Relaxed structures from a DFT study of the C54 TiSi2(001) / 15.4 O atoms per nm² / bcc Mo(110) junction

They can include metastable forms and reference structures, such as a clean host or a free molecule. Learned potentials proposed many of the starting structures, and made any amorphous part.

The stack (Mo58O12Si52Ti26), relaxed in r2SCAN under constraints:
148
Lattice="8.2254 0 0 0.3277 9.4739 0 0 0 39" pbc="T T F"
Si 0.713 1.214 6.5
Si 3.481 1.155 6.5
Ti 6.21 1.184 6.507
Si 7.676 3.523 6.5
Ti 2.179 3.553 6.507
Si 4.908 3.582 6.5
Si 3.645 5.892 6.5
Ti 6.374 5.921 6.507
Si 0.877 5.951 6.5
Ti 2.343 8.29 6.507
Si 5.072 8.319 6.5
Si 7.84 8.26 6.5
Ti 0 0 8.623
Si 2.729 0.03 8.63
Si 1.466 2.339 8.63
Ti 4.195 2.368 8.623
Si 6.923 2.398 8.63
Ti 0.164 4.737 8.623
Si 5.661 4.707 8.63
Si 2.893 4.767 8.63
Si 1.63 7.076 8.63
Ti 4.359 7.105 8.623
Si 7.087 7.135 8.63
Si 5.824 9.444 8.63
Si 5.737 7.066 10.75
Ti 4.118 0.008 10.785
Si 6.844 0.058 10.754
Si 5.583 2.327 10.79
Ti 0.085 2.381 10.812
Si 2.801 2.415 10.781
Si 1.549 4.689 10.769
Ti 4.265 4.716 10.784
Si 7.005 4.77 10.771
Ti 0.253 7.113 10.767
Si 2.97 7.135 10.759
Si 1.708 9.438 10.775
Ti 6.472 8.277 12.845
Si 7.549 1.127 12.924
Ti 2.09 1.196 12.898
Ti 6.288 3.56 12.919
Ti 2.228 5.936 12.893
Si 4.99 5.933 12.858
Si 7.781 5.866 12.857
Si 0.936 8.34 12.93
Si 3.681 8.28 12.87
Si 4.844 1.193 12.966
Si 3.557 3.511 12.975
Si 0.812 3.611 13.001
Si 3.624 5.867 14.93
Si 5.052 8.224 14.88
Si 0.674 1.114 15.012
Si 3.435 1.109 15.048
Ti 6.42 5.904 14.962
Si 7.658 3.279 15.057
Si 4.922 3.527 15.07
Si 0.89 6.184 15.103
Ti 2.386 8.339 15.102
Si 7.789 8.29 15.063
Ti 6.096 1.009 15.328
Ti 2.189 3.44 15.257
O 6.553 5.589 16.961
Si 7.693 4.419 17.094
Ti 4.611 5.692 17.122
Ti 4.335 9.002 17.105
Ti 4.243 2.415 17.249
O 2.316 8.465 17.174
O 5.64 0.82 17.324
O 2.185 2.944 17.305
Ti 1.557 1.036 17.432
Si 1.476 6.856 17.414
O 0.773 5.108 17.825
O 5.268 7.532 18.025
O 7.149 3.3 18.148
O 4.35 4.125 18.135
O 2.862 6.21 18.089
Ti 7.219 9.002 18.202
O 3.3 0.932 18.306
O 8.475 7.524 18.324
O 8.23 0.794 18.433
Ti 2.446 4.359 18.721
Si 5.618 7.153 19.651
Si 7.252 3.271 19.792
Mo 3.175 1.217 20.413
Mo 7.945 7.524 20.496
Mo 8.092 0.837 20.598
Si 1.214 3.023 20.749
Si 5.674 1.959 20.825
Si 4.038 5.908 20.811
Si 1.544 5.784 20.945
Si 5.509 9.114 20.885
Si 3.666 3.585 21
Si 6.759 5.26 20.96
Si 2.148 8.664 20.979
Mo 1.361 1.372 22.827
Mo 7.39 3.089 22.831
Mo 6.558 0.494 22.89
Mo 5.111 4.83 22.879
Mo 5.992 7.415 22.87
Mo 3.828 9.151 22.92
Mo 4.342 2.193 22.978
Mo 2.092 4.011 22.979
Mo 8.161 5.732 22.969
Mo 2.935 6.644 22.957
Mo 0.754 8.287 22.988
Mo 4.996 0.083 25.123
Mo 8.017 0.961 25.115
Mo 2.807 1.83 25.141
Mo 5.853 2.685 25.106
Mo 0.609 3.521 25.093
Mo 3.644 4.402 25.148
Mo 6.661 5.263 25.127
Mo 4.484 6.975 25.12
Mo 7.473 7.847 25.129
Mo 2.291 8.736 25.148
Mo 1.462 6.138 25.16
Mo 6.504 0.526 27.334
Mo 1.297 1.394 27.341
Mo 4.319 2.244 27.335
Mo 7.337 3.106 27.327
Mo 2.133 3.973 27.346
Mo 5.154 4.825 27.341
Mo 8.173 5.689 27.337
Mo 2.971 6.556 27.343
Mo 5.989 7.413 27.342
Mo 0.787 8.282 27.347
Mo 3.817 9.133 27.332
Mo 4.99 0.093 29.56
Mo 8.011 0.954 29.56
Mo 2.807 1.815 29.56
Mo 5.828 2.676 29.56
Mo 0.623 3.538 29.56
Mo 3.644 4.399 29.56
Mo 6.665 5.26 29.56
Mo 1.46 6.121 29.56
Mo 4.481 6.983 29.56
Mo 7.502 7.844 29.56
Mo 2.297 8.705 29.56
Mo 6.501 0.523 31.777
Mo 1.296 1.384 31.777
Mo 4.317 2.246 31.777
Mo 7.338 3.107 31.777
Mo 2.133 3.968 31.777
Mo 5.154 4.829 31.777
Mo 8.175 5.691 31.777
Mo 2.971 6.552 31.777
Mo 5.991 7.413 31.777
Mo 0.787 8.275 31.777
Mo 3.808 9.136 31.777

The stack (Mo58O12Si52Ti26), relaxed in r2SCAN under constraints:
148
Lattice="8.2254 0 0 0.3277 9.4739 0 0 0 39" pbc="T T F"
Si 0.713 1.214 6.5
Si 3.481 1.155 6.5
Ti 6.21 1.184 6.507
Si 7.676 3.523 6.5
Ti 2.179 3.553 6.507
Si 4.908 3.582 6.5
Si 3.645 5.892 6.5
Ti 6.374 5.921 6.507
Si 0.877 5.951 6.5
Ti 2.343 8.29 6.507
Si 5.072 8.319 6.5
Si 7.84 8.26 6.5
Ti 0 0 8.623
Si 2.729 0.03 8.63
Si 1.466 2.339 8.63
Ti 4.195 2.368 8.623
Si 6.923 2.398 8.63
Ti 0.164 4.737 8.623
Si 5.661 4.707 8.63
Si 2.893 4.767 8.63
Si 1.63 7.076 8.63
Ti 4.359 7.105 8.623
Si 7.087 7.135 8.63
Si 5.824 9.444 8.63
Si 6.84 0.049 10.749
Ti 4.115 0.007 10.786
Si 5.586 2.345 10.797
Ti 0.085 2.375 10.79
Si 2.812 2.423 10.757
Si 1.548 4.711 10.772
Ti 4.276 4.734 10.786
Si 7.008 4.774 10.796
Si 5.734 7.053 10.753
Ti 8.465 7.107 10.788
Si 2.975 7.151 10.771
Si 1.701 9.423 10.771
Ti 2.105 1.194 12.84
Ti 6.45 8.287 12.831
Si 7.541 1.131 12.895
Si 3.539 3.526 12.932
Si 0.826 3.611 12.93
Ti 2.247 5.944 12.902
Si 7.75 5.879 12.94
Si 4.988 5.96 12.907
Si 0.945 8.336 12.94
Si 3.735 8.254 12.914
Si 4.836 1.207 12.951
Ti 6.299 3.567 12.957
Si 0.694 1.099 14.888
Si 3.44 1.003 15.041
Si 4.806 3.516 15.025
Si 3.697 5.862 14.983
Si 5.141 8.304 15.027
Si 7.708 8.265 15.022
Si 7.73 3.54 15.086
Si 0.943 5.937 15.083
Ti 6.146 1.144 15.239
Ti 2.164 3.363 15.211
Ti 6.311 5.94 15.202
Ti 2.367 8.244 15.158
Ti 1.739 0.884 17.17
Ti 4.168 2.347 17.239
O 2.126 2.866 17.23
Si 7.451 4.347 17.247
O 6.295 5.52 17.233
O 2.276 8.33 17.233
O 5.801 1.074 17.353
Si 1.297 6.738 17.396
Ti 6.704 8.514 17.413
O 8.196 0.866 17.625
O 0.629 5.029 17.831
O 4.129 4.154 17.939
O 8.186 7.513 17.912
O 5.063 7.704 18.031
O 6.962 3.19 18.281
O 3.33 0.891 18.389
Si 7.003 1.556 18.528
O 2.563 6.287 18.512
Ti 4.76 5.83 18.577
Ti 2.323 4.168 18.719
Ti 3.495 8.448 18.904
Mo 3.133 1.563 20.476
Si 0.79 2.349 20.585
Mo 7.419 0.461 20.684
Si 0.254 4.58 20.69
Mo 1.94 6.35 20.679
Si 6.206 5.426 20.808
Si 7.867 7.383 20.849
Si 3.687 4.196 20.95
Si 1.955 8.947 20.937
Si 5.335 9.263 20.931
Si 5.597 2.211 20.963
Si 4.334 7.059 21.008
Mo 7.302 2.949 22.8
Mo 2.047 3.797 22.837
Mo 1.231 1.218 22.902
Mo 6.005 7.25 22.874
Mo 4.207 2.082 23.016
Mo 5.137 4.617 22.984
Mo 8.17 5.579 22.982
Mo 2.982 6.395 23.043
Mo 0.759 8.126 23.007
Mo 3.729 8.995 22.962
Mo 6.384 0.414 23.058
Mo 0.574 3.376 25.107
Mo 7.943 0.818 25.175
Mo 2.731 1.664 25.171
Mo 5.788 2.54 25.174
Mo 3.568 4.231 25.161
Mo 6.623 5.105 25.169
Mo 1.407 5.957 25.168
Mo 4.455 6.814 25.184
Mo 7.446 7.708 25.18
Mo 2.243 8.551 25.171
Mo 5.241 9.401 25.196
Mo 6.446 0.377 27.386
Mo 1.237 1.238 27.374
Mo 4.259 2.096 27.382
Mo 7.28 2.958 27.373
Mo 2.072 3.816 27.373
Mo 5.098 4.671 27.382
Mo 8.118 5.533 27.371
Mo 2.916 6.395 27.387
Mo 5.933 7.255 27.385
Mo 0.728 8.12 27.383
Mo 3.754 8.985 27.381
Mo 7.953 0.803 29.601
Mo 2.748 1.664 29.601
Mo 5.769 2.525 29.601
Mo 0.565 3.386 29.601
Mo 3.586 4.248 29.601
Mo 6.607 5.109 29.601
Mo 1.402 5.97 29.601
Mo 4.423 6.831 29.601
Mo 7.444 7.693 29.601
Mo 2.239 8.554 29.601
Mo 5.26 9.415 29.601
Mo 6.443 0.372 31.818
Mo 1.238 1.233 31.818
Mo 4.259 2.095 31.818
Mo 7.28 2.956 31.818
Mo 2.075 3.817 31.818
Mo 5.096 4.678 31.818
Mo 8.117 5.54 31.818
Mo 2.912 6.401 31.818
Mo 5.933 7.262 31.818
Mo 0.729 8.123 31.818
Mo 3.75 8.985 31.818

The stack (Mo59O12Si52Ti26), relaxed in r2SCAN under constraints:
149
Lattice="8.2254 0 0 0.3277 9.4739 0 0 0 39" pbc="T T F"
Si 0.713 1.214 6.5
Si 3.481 1.155 6.5
Ti 6.21 1.184 6.507
Si 7.676 3.523 6.5
Ti 2.179 3.553 6.507
Si 4.908 3.582 6.5
Si 3.645 5.892 6.5
Ti 6.374 5.921 6.507
Si 0.877 5.951 6.5
Ti 2.343 8.29 6.507
Si 5.072 8.319 6.5
Si 7.84 8.26 6.5
Ti 0 0 8.623
Si 2.729 0.03 8.63
Si 1.466 2.339 8.63
Ti 4.195 2.368 8.623
Si 6.923 2.398 8.63
Ti 0.164 4.737 8.623
Si 5.661 4.707 8.63
Si 2.893 4.767 8.63
Si 1.63 7.076 8.63
Ti 4.359 7.105 8.623
Si 7.087 7.135 8.63
Si 5.824 9.444 8.63
Si 6.842 0.052 10.757
Si 5.579 2.335 10.785
Ti 0.087 2.383 10.8
Si 2.8 2.402 10.77
Si 1.553 4.703 10.77
Ti 4.268 4.723 10.779
Si 7.007 4.775 10.771
Ti 0.253 7.116 10.778
Si 2.969 7.14 10.77
Si 5.734 7.067 10.752
Si 1.706 9.426 10.781
Ti 4.438 9.473 10.776
Ti 6.46 8.279 12.848
Si 7.58 1.116 12.898
Ti 2.09 1.179 12.891
Si 4.829 1.196 12.92
Si 3.514 3.512 12.923
Ti 6.309 3.554 12.913
Ti 2.238 5.935 12.912
Si 4.986 5.942 12.869
Si 7.787 5.861 12.863
Si 3.7 8.26 12.895
Si 0.837 3.617 12.98
Si 0.942 8.337 12.971
Si 3.479 1.039 15.026
Si 0.708 1.102 15.023
Si 7.724 3.328 15.049
Si 4.843 3.504 14.95
Si 3.652 5.891 14.973
Ti 6.424 5.924 14.973
Si 5.037 8.216 14.954
Si 0.88 6.174 15.096
Si 7.709 8.289 15.095
Ti 6.165 1.123 15.164
Ti 2.392 8.302 15.208
Ti 2.19 3.372 15.263
O 6.56 5.593 16.972
O 6.038 1.211 17.144
Ti 4.253 2.322 17.123
Si 7.704 4.43 17.098
Ti 4.678 6.036 17.178
O 2.195 2.915 17.337
O 2.262 8.474 17.304
Ti 1.664 0.985 17.405
Si 1.429 6.84 17.452
O 4.313 4.209 17.825
O 0.803 5.118 17.829
O 5.252 7.808 17.806
O 3.542 0.835 18.194
O 2.86 6.361 18.226
Ti 6.91 8.675 18.209
O 7.069 3.419 18.257
O 8.166 0.94 18.386
O 8.44 7.49 18.416
Si 6.718 1.819 18.575
Ti 2.495 4.337 18.692
Ti 3.728 8.419 18.826
Mo 5.294 4.207 19.624
Mo 4.831 1.07 20.038
Mo 8.236 7.387 20.569
Mo 8.168 0.833 20.739
Si 5.983 8.377 20.701
Si 2.518 0.695 20.829
Si 1.116 3.023 20.921
Si 3.602 3.198 20.931
Si 4.516 6.275 20.863
Si 6.952 5.329 20.998
Si 1.722 5.43 20.987
Si 2.471 7.776 20.985
Si 6.313 2.605 21.144
Mo 6.66 0.254 22.815
Mo 5.336 4.566 22.848
Mo 6.194 7.134 22.917
Mo 4.022 8.921 22.88
Mo 1.453 1.164 23.038
Mo 4.531 1.971 23.002
Mo 8.401 5.467 23.021
Mo 0.964 8.07 23.007
Mo 7.638 2.88 23.107
Mo 2.34 3.74 23.063
Mo 3.172 6.322 23.05
Mo 8.201 0.701 25.192
Mo 3.029 1.561 25.209
Mo 6.034 2.421 25.164
Mo 0.842 3.299 25.25
Mo 3.871 4.157 25.204
Mo 6.848 5.034 25.182
Mo 1.658 5.893 25.236
Mo 4.691 6.742 25.179
Mo 7.698 7.621 25.172
Mo 2.509 8.482 25.183
Mo 5.526 9.297 25.156
Mo 6.698 0.279 27.397
Mo 1.504 1.133 27.414
Mo 4.521 1.993 27.401
Mo 7.543 2.864 27.411
Mo 2.348 3.723 27.415
Mo 5.361 4.579 27.398
Mo 8.378 5.455 27.411
Mo 3.181 6.314 27.406
Mo 6.196 7.166 27.407
Mo 0.992 8.035 27.407
Mo 4.016 8.889 27.392
Mo 8.219 0.708 29.626
Mo 3.014 1.569 29.626
Mo 6.035 2.43 29.626
Mo 0.831 3.291 29.626
Mo 3.851 4.153 29.626
Mo 6.872 5.014 29.626
Mo 1.668 5.875 29.626
Mo 4.689 6.736 29.626
Mo 7.709 7.598 29.626
Mo 2.505 8.459 29.626
Mo 5.526 9.32 29.626
Mo 6.708 0.277 31.843
Mo 1.504 1.138 31.843
Mo 4.525 1.999 31.843
Mo 7.546 2.861 31.843
Mo 2.341 3.722 31.843
Mo 5.362 4.583 31.843
Mo 8.383 5.444 31.843
Mo 3.178 6.306 31.843
Mo 6.199 7.167 31.843
Mo 0.994 8.028 31.843
Mo 4.015 8.89 31.843

The stack (Mo57O12Si52Ti26), relaxed in r2SCAN under constraints:
147
Lattice="8.2254 0 0 0.3277 9.4739 0 0 0 39" pbc="T T F"
Si 0.713 1.214 6.5
Si 3.481 1.155 6.5
Ti 6.21 1.184 6.507
Si 7.676 3.523 6.5
Ti 2.179 3.553 6.507
Si 4.908 3.582 6.5
Si 3.645 5.892 6.5
Ti 6.374 5.921 6.507
Si 0.877 5.951 6.5
Ti 2.343 8.29 6.507
Si 5.072 8.319 6.5
Si 7.84 8.26 6.5
Ti 0 0 8.623
Si 2.729 0.03 8.63
Si 1.466 2.339 8.63
Ti 4.195 2.368 8.623
Si 6.923 2.398 8.63
Ti 0.164 4.737 8.623
Si 5.661 4.707 8.63
Si 2.893 4.767 8.63
Si 1.63 7.076 8.63
Ti 4.359 7.105 8.623
Si 7.087 7.135 8.63
Si 5.824 9.444 8.63
Si 6.846 0.06 10.745
Si 5.736 7.055 10.74
Ti 4.119 0.009 10.78
Si 5.586 2.336 10.793
Ti 0.086 2.378 10.808
Si 2.803 2.413 10.781
Si 1.548 4.69 10.777
Ti 4.273 4.723 10.788
Si 7.006 4.774 10.786
Si 2.965 7.13 10.754
Ti 8.469 7.106 10.777
Si 1.709 9.438 10.77
Ti 6.473 8.276 12.813
Si 7.556 1.126 12.923
Ti 2.084 1.191 12.905
Ti 6.306 3.563 12.933
Ti 2.255 5.932 12.899
Si 7.765 5.866 12.913
Si 4.998 5.956 12.888
Si 0.937 8.332 12.912
Si 3.69 8.264 12.853
Si 4.864 1.187 12.961
Si 3.557 3.518 12.951
Si 0.812 3.615 12.994
Si 5.067 8.243 14.847
Si 0.649 1.114 15.029
Si 3.462 1.096 15.026
Si 4.898 3.472 15.033
Si 3.718 5.822 14.976
Si 7.8 8.252 14.981
Si 7.671 3.359 15.084
Ti 6.363 5.939 15.137
Si 0.949 6.11 15.089
Ti 2.387 8.323 15.08
Ti 2.208 3.435 15.233
Ti 6.132 1.021 15.332
O 6.488 5.577 17.113
O 2.406 8.463 17.138
Ti 4.425 8.996 17.101
Si 7.677 4.437 17.157
O 5.675 0.802 17.305
Ti 4.264 2.377 17.265
O 2.203 2.908 17.261
Si 1.545 6.844 17.378
Ti 1.553 0.99 17.483
O 0.817 5.125 17.797
O 4.387 4.13 18.023
O 8.468 7.544 18.084
O 5.453 7.764 18.065
O 7.219 3.263 18.18
O 2.92 6.243 18.15
O 3.322 0.915 18.312
Ti 4.899 5.946 18.326
O 8.246 0.714 18.444
Ti 7.197 8.812 18.411
Ti 2.48 4.33 18.673
Si 7.248 3.131 19.821
Mo 3.181 1.279 20.399
Mo 8.17 0.808 20.568
Si 5.68 1.697 20.733
Si 1.236 2.967 20.714
Si 4.435 6.264 20.846
Si 6.689 5.193 20.866
Si 1.606 5.457 20.921
Si 7.421 8.017 20.929
Si 5.076 8.827 20.892
Si 3.661 3.799 20.962
Si 2.261 8.716 21.052
Mo 7.33 3.094 22.738
Mo 8.119 5.759 22.839
Mo 6.48 0.513 22.88
Mo 1.319 1.392 22.852
Mo 4.31 2.224 22.914
Mo 5.089 4.822 22.892
Mo 2.885 6.632 22.864
Mo 5.892 7.447 22.902
Mo 2.078 3.973 22.978
Mo 0.717 8.31 22.958
Mo 3.762 9.197 23.029
Mo 4.957 0.11 25.142
Mo 7.967 0.992 25.084
Mo 2.771 1.856 25.132
Mo 5.808 2.7 25.069
Mo 0.539 3.558 25.06
Mo 3.601 4.423 25.133
Mo 6.628 5.282 25.087
Mo 1.415 6.139 25.105
Mo 4.424 6.991 25.115
Mo 7.441 7.856 25.118
Mo 2.234 8.736 25.141
Mo 6.459 0.548 27.318
Mo 1.251 1.413 27.32
Mo 4.276 2.267 27.319
Mo 7.292 3.127 27.304
Mo 2.084 3.991 27.323
Mo 5.112 4.84 27.316
Mo 8.128 5.706 27.313
Mo 2.919 6.572 27.322
Mo 5.945 7.424 27.325
Mo 0.738 8.295 27.326
Mo 3.77 9.154 27.325
Mo 4.945 0.111 29.541
Mo 7.966 0.972 29.541
Mo 2.761 1.833 29.541
Mo 5.782 2.695 29.541
Mo 0.578 3.556 29.541
Mo 3.598 4.417 29.541
Mo 6.619 5.278 29.541
Mo 1.415 6.14 29.541
Mo 4.436 7.001 29.541
Mo 7.456 7.862 29.541
Mo 2.252 8.723 29.541
Mo 6.455 0.541 31.758
Mo 1.251 1.403 31.758
Mo 4.272 2.264 31.758
Mo 7.293 3.125 31.758
Mo 2.088 3.987 31.758
Mo 5.109 4.848 31.758
Mo 8.13 5.709 31.758
Mo 2.925 6.57 31.758
Mo 5.946 7.432 31.758
Mo 0.741 8.293 31.758
Mo 3.762 9.154 31.758

The stack (Mo60O12Si52Ti26), relaxed in r2SCAN under constraints:
150
Lattice="8.2254 0 0 0.3277 9.4739 0 0 0 39" pbc="T T F"
Si 0.713 1.214 6.5
Si 3.481 1.155 6.5
Ti 6.21 1.184 6.507
Si 7.676 3.523 6.5
Ti 2.179 3.553 6.507
Si 4.908 3.582 6.5
Si 3.645 5.892 6.5
Ti 6.374 5.921 6.507
Si 0.877 5.951 6.5
Ti 2.343 8.29 6.507
Si 5.072 8.319 6.5
Si 7.84 8.26 6.5
Ti 0 0 8.623
Si 2.729 0.03 8.63
Si 1.466 2.339 8.63
Ti 4.195 2.368 8.623
Si 6.923 2.398 8.63
Ti 0.164 4.737 8.623
Si 5.661 4.707 8.63
Si 2.893 4.767 8.63
Si 1.63 7.076 8.63
Ti 4.359 7.105 8.623
Si 7.087 7.135 8.63
Si 5.824 9.444 8.63
Ti 4.112 0 10.798
Si 6.848 0.061 10.764
Si 5.578 2.328 10.774
Ti 0.083 2.364 10.785
Si 2.809 2.402 10.794
Si 1.543 4.689 10.759
Ti 4.269 4.736 10.787
Si 7.007 4.77 10.761
Ti 0.252 7.116 10.781
Si 5.736 7.06 10.756
Si 2.969 7.155 10.752
Si 1.719 9.445 10.79
Ti 2.276 5.918 12.848
Ti 6.442 8.291 12.83
Si 4.807 1.242 12.942
Si 3.537 3.522 12.945
Si 0.845 3.593 12.912
Ti 6.282 3.56 12.877
Si 7.765 5.875 12.882
Si 4.986 5.955 12.923
Si 3.651 8.244 12.916
Si 0.982 8.318 12.946
Si 7.623 1.148 12.952
Ti 2.091 1.19 12.956
Si 7.773 8.16 14.94
Si 5.038 8.263 14.894
Si 7.696 3.511 14.954
Si 0.895 5.968 14.96
Ti 6.222 1.121 15.132
Si 0.685 1.244 15.148
Si 3.489 1.251 15.118
Si 4.935 3.524 15.056
Ti 6.385 5.843 15.076
Si 3.639 5.955 15.056
Ti 2.198 3.661 15.327
Ti 2.25 8.277 15.323
Si 6.361 3.868 17.041
O 6.257 0.881 17.1
O 2.156 3.99 17.242
Ti 5.093 7.502 17.216
Ti 8.159 9.278 17.18
O 6.279 5.574 17.32
Ti 2.274 6.002 17.268
O 1.797 8.202 17.315
Ti 4.505 1.538 17.449
O 7.744 3.365 17.884
O 4.311 9.178 17.862
O 0.452 5.955 18.061
O 3.862 6.482 18.143
O 6.877 7.849 18.077
O 5.361 3.186 18.199
Ti 1.334 2.796 18.545
O 0.545 0.885 18.613
Si 7.158 6.301 18.648
Ti 2.58 9.358 18.713
O 2.983 1.767 18.845
Si 1.105 5.287 19.553
Mo 6.938 3.025 19.722
Mo 3.066 6.843 20.004
Mo 8.21 0.963 20.842
Mo 2.984 1.877 21.044
Mo 7.208 5.378 20.96
Si 5.645 1.282 21.062
Si 4.656 8.73 21.06
Si 0.842 3.339 21.207
Si 3.11 4.679 21.201
Si 4.996 6.304 21.242
Si 5.187 3.62 21.265
Si 7.373 8.199 21.277
Si 2.283 8.878 21.327
Si 1.122 6.682 21.47
Mo 7.339 3.111 23.141
Mo 1.326 1.442 23.222
Mo 3.003 6.619 23.206
Mo 6.548 0.553 23.336
Mo 4.376 2.272 23.337
Mo 2.146 3.98 23.349
Mo 5.998 7.479 23.292
Mo 5.176 4.886 23.406
Mo 0.774 8.391 23.363
Mo 3.805 9.247 23.396
Mo 8.213 5.718 23.452
Mo 5.003 0.151 25.547
Mo 8.014 1.02 25.521
Mo 5.865 2.729 25.527
Mo 0.611 3.557 25.5
Mo 3.644 4.45 25.543
Mo 1.493 6.183 25.532
Mo 4.477 7.051 25.531
Mo 2.303 8.778 25.534
Mo 2.812 1.885 25.554
Mo 6.68 5.316 25.553
Mo 7.5 7.894 25.552
Mo 6.512 0.582 27.743
Mo 1.302 1.443 27.748
Mo 4.322 2.304 27.745
Mo 7.34 3.163 27.734
Mo 5.158 4.887 27.747
Mo 2.979 6.613 27.737
Mo 0.797 8.333 27.744
Mo 3.821 9.196 27.747
Mo 2.133 4.03 27.75
Mo 8.19 5.741 27.753
Mo 5.997 7.468 27.751
Mo 4.997 0.15 29.967
Mo 8.018 1.011 29.967
Mo 2.814 1.872 29.967
Mo 5.835 2.734 29.967
Mo 0.63 3.595 29.967
Mo 3.651 4.456 29.967
Mo 6.672 5.318 29.967
Mo 1.467 6.179 29.967
Mo 4.488 7.04 29.967
Mo 7.509 7.901 29.967
Mo 2.304 8.763 29.967
Mo 6.508 0.581 32.184
Mo 1.303 1.442 32.184
Mo 4.324 2.303 32.184
Mo 7.345 3.164 32.184
Mo 2.14 4.026 32.184
Mo 5.161 4.887 32.184
Mo 8.182 5.748 32.184
Mo 2.978 6.609 32.184
Mo 5.998 7.471 32.184
Mo 0.794 8.332 32.184
Mo 3.815 9.193 32.184

The stack (Mo58O12Si52Ti26), relaxed in r2SCAN under constraints:
148
Lattice="8.2254 0 0 0.3277 9.4739 0 0 0 39" pbc="T T F"
Si 0.713 1.214 6.5
Si 3.481 1.155 6.5
Ti 6.21 1.184 6.507
Si 7.676 3.523 6.5
Ti 2.179 3.553 6.507
Si 4.908 3.582 6.5
Si 3.645 5.892 6.5
Ti 6.374 5.921 6.507
Si 0.877 5.951 6.5
Ti 2.343 8.29 6.507
Si 5.072 8.319 6.5
Si 7.84 8.26 6.5
Ti 0 0 8.623
Si 2.729 0.03 8.63
Si 1.466 2.339 8.63
Ti 4.195 2.368 8.623
Si 6.923 2.398 8.63
Ti 0.164 4.737 8.623
Si 5.661 4.707 8.63
Si 2.893 4.767 8.63
Si 1.63 7.076 8.63
Ti 4.359 7.105 8.623
Si 7.087 7.135 8.63
Si 5.824 9.444 8.63
Si 5.742 7.065 10.743
Si 6.846 0.054 10.765
Si 5.572 2.328 10.785
Ti 0.083 2.374 10.812
Si 2.798 2.394 10.787
Si 1.551 4.695 10.758
Ti 4.269 4.725 10.763
Si 7.005 4.775 10.764
Ti 0.26 7.116 10.77
Si 2.974 7.147 10.77
Si 1.719 9.439 10.778
Ti 4.436 9.463 10.786
Si 4.992 5.937 12.848
Si 7.797 5.867 12.848
Ti 6.459 8.275 12.841
Si 7.57 1.12 12.936
Ti 2.068 1.17 12.938
Si 4.818 1.189 12.934
Si 3.547 3.514 12.905
Ti 6.301 3.558 12.901
Ti 2.252 5.918 12.881
Si 0.983 8.338 12.936
Si 3.685 8.27 12.942
Si 0.844 3.617 12.963
Si 3.655 5.832 14.928
Ti 6.436 5.904 14.945
Si 3.505 1.209 15.024
Si 7.719 3.34 15.02
Si 4.831 3.469 14.978
Si 5.12 8.216 14.951
Si 7.815 8.242 14.975
Si 0.946 6.087 15.064
Si 0.633 1.148 15.174
Ti 6.15 1.113 15.157
Ti 2.183 3.473 15.28
Ti 2.416 8.361 15.28
O 6.544 5.599 16.934
Si 7.721 4.469 17.039
Ti 4.642 5.953 17.127
Ti 4.635 9.236 17.131
O 2.091 3.23 17.247
O 2.726 8.882 17.223
O 6.033 0.902 17.292
Ti 8.026 9.369 17.279
Si 1.341 6.69 17.413
Ti 1.939 1.346 17.54
O 4.463 4.2 18.034
O 0.675 5.207 17.951
O 2.835 6.294 18.025
O 5.297 7.631 18.054
O 3.744 1.345 18.243
O 7.191 3.375 18.173
O 0.374 7.741 18.23
Ti 5.288 2.52 18.391
O 0.355 1.039 18.466
Ti 2.593 4.442 18.726
Si 5.813 7.276 19.609
Si 7.5 3.451 19.852
Mo 3.517 1.344 20.351
Mo 8.087 7.788 20.53
Mo 0.148 1.049 20.593
Si 1.496 3.192 20.771
Si 4.264 6.052 20.805
Si 5.943 2.133 20.906
Si 1.763 6.106 20.948
Si 2.389 8.839 20.918
Si 5.82 9.25 20.87
Si 3.875 3.736 20.994
Si 6.987 5.457 20.952
Mo 1.625 1.509 22.796
Mo 7.614 3.225 22.799
Mo 6.834 0.616 22.889
Mo 5.361 4.969 22.871
Mo 6.251 7.537 22.863
Mo 4.093 9.283 22.889
Mo 4.578 2.336 22.972
Mo 2.333 4.164 22.989
Mo 8.411 5.868 22.958
Mo 3.199 6.772 22.974
Mo 1.032 8.407 22.954
Mo 5.251 0.216 25.112
Mo 0.05 1.094 25.094
Mo 3.066 1.964 25.133
Mo 6.107 2.819 25.092
Mo 0.863 3.656 25.088
Mo 3.898 4.536 25.142
Mo 6.915 5.395 25.12
Mo 4.743 7.112 25.123
Mo 7.736 7.982 25.117
Mo 2.547 8.874 25.131
Mo 1.714 6.28 25.162
Mo 6.762 0.663 27.323
Mo 1.556 1.529 27.332
Mo 4.575 2.379 27.325
Mo 7.594 3.24 27.319
Mo 2.388 4.109 27.337
Mo 5.412 4.959 27.334
Mo 0.204 5.826 27.331
Mo 3.23 6.695 27.335
Mo 6.246 7.55 27.334
Mo 1.044 8.421 27.339
Mo 4.076 9.27 27.324
Mo 5.248 0.23 29.552
Mo 0.043 1.091 29.552
Mo 3.064 1.952 29.552
Mo 6.085 2.814 29.552
Mo 0.88 3.675 29.552
Mo 3.901 4.536 29.552
Mo 6.922 5.397 29.552
Mo 1.718 6.259 29.552
Mo 4.738 7.12 29.552
Mo 7.759 7.981 29.552
Mo 2.555 8.842 29.552
Mo 6.758 0.66 31.769
Mo 1.554 1.522 31.769
Mo 4.575 2.383 31.769
Mo 7.595 3.244 31.769
Mo 2.391 4.105 31.769
Mo 5.412 4.967 31.769
Mo 0.207 5.828 31.769
Mo 3.228 6.689 31.769
Mo 6.249 7.55 31.769
Mo 1.044 8.412 31.769
Mo 4.065 9.273 31.769
